Relaxed surfaces of TiTcGe (P-62m)

Miller indices refer to the conventional cell with roughly a = 6.9 Å, c = 3.3 Å. A slab's termination, or an adsorbate's site, needn't be the most stable one. Unless it was free, the lattice is the bulk crystal's, which may come from another functional.

A (11-21) slab (15 Ge, 15 Tc and 15 Ti atoms), relaxed in r2SCAN with the first 15 atoms held:
45
Lattice="7.621 0 0 -1.7047 7.4279 0 0 0 25.3693" pbc="T T F"
Ti 3.356 0.366 10.674
Ti -0.394 3.352 10.674
Ge 5.916 1.049 10.906
Ge -0.301 6.001 10.906
Ge 3.51 4.406 12.092
Tc 1.987 2.494 12.159
Ti 0.247 0.31 12.556
Tc 5.853 4.822 12.651
Tc 3.391 6.784 12.651
Ti 4.759 2.129 13.045
Ti 1.01 5.115 13.045
Ge 2.808 0.336 13.277
Ge -0.301 2.812 13.277
Tc 3.391 4.257 14.53
Ge 4.913 6.169 14.463
Ge 0.731 0.918 7.09
Tc 5.138 6.45 7.593
Tc 3.003 1.226 8.077
Tc 0.523 3.201 8.077
Ti 3.233 4.06 8.091
Ge 5.861 4.139 8.261
Ge 2.723 6.638 8.261
Ti 5.968 1.416 8.39
Ti 0.046 6.133 8.39
Tc 0.533 0.67 9.724
Ge 2.056 2.582 9.807
Ti 4.758 5.974 10.093
Tc 4.447 3.08 10.24
Tc 2.007 5.023 10.24
Tc 6.522 1.11 15.115
Ti 1.549 1.945 15.064
Tc -0.377 6.605 15.115
Ti 6.231 3.851 15.397
Ti 2.359 6.934 15.397
Ge 4.169 2.119 15.566
Ge 1.133 4.538 15.566
Tc 4.755 5.969 16.915
Tc 2.73 0.898 17.249
Tc 0.264 2.862 17.249
Ti 3.088 3.877 17.18
Ge 0.34 0.426 17.431
Ti 5.505 1.254 17.536
Ti -0.009 5.646 17.536
Ge 5.648 3.847 18.026
Ge 2.486 6.366 18.026

A (10-11) slab (12 Ge, 12 Tc and 12 Ti atoms), relaxed in r2SCAN with the first 14 atoms held:
36
Lattice="6.8834 0 0 3.4417 6.7996 0 0 0 25.8895" pbc="T T F"
Ge 3.442 1.405 10.893
Ti 4.116 3.934 11.371
Ge 6.883 3.934 11.371
Ge 3.442 6.462 11.848
Tc 5.974 6.1 12.047
Ti 1.384 1.832 12.523
Tc 8.701 4.72 12.804
Ti 4.825 0.809 13.085
Tc 5.974 3.34 13.562
Ge 3.442 2.978 13.76
Ti 4.116 5.507 14.238
Ge 6.883 5.507 14.238
Ge 6.883 1.236 14.716
Tc 2.533 0.874 14.915
Ti 8.141 4.448 7.727
Ge 6.797 6.634 7.93
Tc 5.847 0.078 8.081
Ge 6.968 2.221 8.227
Ti 4.298 2.197 8.643
Ge 3.59 4.787 8.796
Tc 6.06 4.448 9.154
Ti 1.379 0.251 9.615
Tc 1.792 3.159 9.898
Ti 8.342 6.023 10.187
Tc 5.983 1.761 10.605
Ti 8.281 3.377 15.475
Tc 8.658 6.303 15.72
Ti 4.819 2.245 16.065
Tc 6.016 4.884 16.392
Ge 3.624 4.58 16.853
Ti 0.426 0.419 17.064
Ge 3.051 0.217 17.426
Tc 2.444 2.538 17.57
Ge 6.9 2.967 17.806
Ti 8.318 5.29 17.925
Tc 5.204 1.116 18.229

A (30-32) slab (27 Ge, 27 Tc and 27 Ti atoms), relaxed in r2SCAN:
81
Lattice="6.8834 0 0 0 15.4412 0 0 0 25.3266" pbc="T T F"
Ge 0.113 1.018 7.384
Ge 3.408 3.482 7.539
Ge 3.469 13.828 7.516
Tc 5.912 14.252 7.597
Ti 4.801 11.487 7.734
Ti 4.311 0.945 7.833
Tc 5.169 8.691 7.903
Tc 5.855 3.21 8.031
Ti 4.728 5.685 8.082
Ge 0.109 7.029 8.449
Ge 3.034 9.797 8.453
Ge 0.137 12.304 8.714
Ti 1.517 4.765 8.811
Tc 2.555 7.452 8.751
Tc 1.797 2.047 8.881
Ti 0.439 9.657 8.936
Tc 2.573 12.085 9.145
Ti 1.399 14.681 9.055
Tc 5.978 0.813 9.832
Ti 4.895 13.736 9.832
Ti 4.225 3.102 10.114
Tc 5.195 10.804 10.073
Ge 3.423 0.541 10.199
Ge 0.037 3.053 10.2
Ge 3.476 5.677 10.247
Ti 4.844 8.056 10.217
Tc 6.011 5.353 10.338
Ti 1.355 7.089 11.011
Tc 2.534 9.611 11.059
Tc 1.835 4.155 11.422
Ge 6.87 9.305 11.421
Ti 0.683 11.864 11.401
Ge 3.44 11.879 11.388
Ge 0.005 14.465 11.41
Ti 1.428 1.261 11.708
Tc 2.52 14.132 11.685
Ti 4.795 0.373 12.432
Tc 5.973 2.939 12.402
Ge 3.456 7.769 12.618
Ge 3.456 2.624 12.708
Ge 0.005 5.197 12.663
Ti 4.186 5.197 12.663
Tc 5.264 12.917 12.663
Tc 5.973 7.454 12.925
Ti 4.795 10.02 12.895
Ti 1.428 9.132 13.618
Tc 2.52 11.703 13.641
Ge 6.87 1.088 13.906
Tc 1.835 6.238 13.905
Ge 0.005 11.369 13.917
Ti 0.683 13.97 13.925
Ge 3.44 13.955 13.938
Tc 2.534 0.782 14.268
Ti 1.355 3.304 14.315
Tc 6.011 5.04 14.988
Ti 4.844 2.337 15.109
Ge 3.476 4.716 15.08
Ge 0.037 7.34 15.127
Ge 3.423 9.852 15.127
Ti 4.225 7.291 15.212
Tc 5.195 15.03 15.254
Tc 5.978 9.58 15.495
Ti 4.895 12.098 15.495
Tc 2.573 13.749 16.182
Ti 1.399 11.153 16.272
Ti 0.439 0.736 16.391
Tc 1.797 8.346 16.446
Ti 1.517 5.628 16.515
Tc 2.555 2.941 16.575
Ge 0.137 13.53 16.613
Ge 3.034 0.596 16.874
Ge 0.109 3.364 16.878
Ti 4.728 4.708 17.244
Tc 5.855 7.183 17.296
Tc 5.169 1.702 17.424
Ti 4.311 9.448 17.494
Ti 4.801 14.347 17.593
Tc 5.912 11.583 17.729
Ge 3.408 6.911 17.788
Ge 3.469 12.006 17.811
Ge 0.113 9.376 17.943

A (20-21) slab (30 Ge, 30 Tc and 30 Ti atoms), relaxed in r2SCAN:
90
Lattice="6.8834 0 0 0 17.7009 0 0 0 25.7155" pbc="T T F"
Tc 1.494 17.407 7.789
Ge 6.634 1.437 7.959
Ge 3.29 3.715 7.998
Ge 6.867 12.538 8.016
Ti 4.759 5.915 8.227
Ge 3.571 9.999 8.189
Ti 1.434 14.732 8.273
Tc 5.728 3.583 8.548
Tc 2.445 12.255 8.543
Ge 3.643 16.196 8.472
Ti 4.024 1.135 8.596
Ge 0.053 7.438 8.561
Ti 0.878 10.06 8.636
Tc 2.554 7.814 8.701
Tc 6.123 16.747 8.666
Ti 1.324 5.133 9.039
Ti 4.918 13.937 9.051
Tc 1.751 2.232 9.424
Tc 5.241 11.263 9.546
Ti 4.806 8.473 10.068
Ti 1.509 17.254 10.153
Ge 3.419 6.147 10.348
Ge 0.006 15.024 10.359
Tc 5.972 5.865 10.547
Tc 5.953 1.276 10.613
Ti 4.219 3.61 10.609
Tc 2.535 10.157 10.649
Ti 0.771 12.457 10.639
Tc 2.582 14.729 10.568
Ge 0.048 3.52 10.662
Ge 3.48 12.425 10.72
Ti 1.375 7.686 10.982
Ge 6.849 9.942 11.04
Ti 4.811 16.54 11.018
Ge 3.421 1.107 11.074
Tc 1.802 4.814 11.748
Tc 5.273 13.701 11.768
Ti 1.389 1.991 12.428
Ti 4.86 10.844 12.45
Ge 3.453 8.584 12.472
Ge 6.88 17.446 12.479
Ge 0.01 6.044 12.836
Ti 4.176 6.032 12.841
Tc 5.977 8.309 12.79
Tc 2.539 17.169 12.844
Tc 5.98 3.77 12.872
Tc 2.535 12.63 12.926
Ti 0.734 14.907 12.874
Ge 3.452 14.895 12.88
Ge 3.438 3.493 13.236
Ge 0.012 12.355 13.244
Ti 4.831 1.247 13.287
Ti 1.418 10.095 13.266
Tc 1.831 7.238 13.948
Tc 5.244 16.124 13.968
Ge 6.863 2.131 14.642
Ti 1.369 4.399 14.698
Ge 3.407 10.997 14.675
Ti 4.816 13.253 14.733
Ge 0.038 8.514 14.995
Tc 2.511 1.962 15.103
Tc 6.023 6.21 15.147
Ti 4.212 8.482 15.076
Tc 5.976 10.782 15.066
Ti 0.778 17.329 15.106
Ge 3.489 17.419 15.054
Tc 2.53 15.074 15.168
Ge 3.448 5.915 15.356
Ge 6.861 14.792 15.367
Ti 4.951 3.685 15.562
Ti 1.364 12.465 15.647
Tc 1.799 9.676 16.17
Tc 5.193 1.005 16.292
Ti 1.477 7.001 16.664
Ti 4.765 15.806 16.677
Tc 2.681 4.192 17.049
Tc 5.995 13.125 17.015
Ti 0.582 2.103 17.12
Ti 4.32 10.878 17.079
Ge 0.201 4.743 17.243
Tc 5.886 8.684 17.173
Ge 3.494 13.5 17.154
Tc 2.286 17.356 17.167
Ti 4.876 6.207 17.443
Ge 0.129 10.939 17.526
Ti 1.317 15.024 17.488
Ge 3.425 8.401 17.7
Ge 6.732 17.224 17.718
Ge 3.192 1.801 17.757
Tc 4.936 3.532 17.926
